Relaxed crystal structures

ZrP2Se6 (R3), relaxed in optB86b-vdW:
{"group": "R3", "cell": {"a": 6.488, "c": 19.999}, "sites": [["Zr", "3a", 0, 0, 0.6667], ["P", "3a", 0, 0, 0.054], ["P", "3a", 0, 0, 0.9426], ["Se", "9b", 0.3396, 0.0256, 0.0865], ["Se", "9b", 0.3444, 0.3104, 0.9111]]}

ZrSe2 (P-3c1), relaxed in optB86b-vdW:
{"group": "P-3c1", "cell": {"a": 9.959, "c": 12.925}, "sites": [["Zr", "2b", 0, 0, 0], ["Zr", "12g", 0.1427, 0.4292, -0.0006], ["Se", "4d", "1/3", "2/3", 0.1239], ["Se", "12g", 0.1898, 0.2392, 0.1224], ["Se", "12g", 0.4764, 0.0957, 0.1239]]}

ZrSe2 (P63mc), relaxed in optB86b-vdW:
{"group": "P6_3mc", "cell": {"a": 3.765, "c": 12.507}, "sites": [["Zr", "2b", "1/3", "2/3", 0], ["Se", "2a", 0, 0, 0.1277], ["Se", "2b", "1/3", "2/3", 0.3729]]}

ZrSe2 (Fd-3m), relaxed in optB86b-vdW:
{"group": "Fd-3m", "origin": 2, "cell": {"a": 10.707}, "sites": [["Zr", "16d", 0.5, 0.5, 0.5], ["Se", "32e", 0.2482, 0.2482, 0.2482]]}
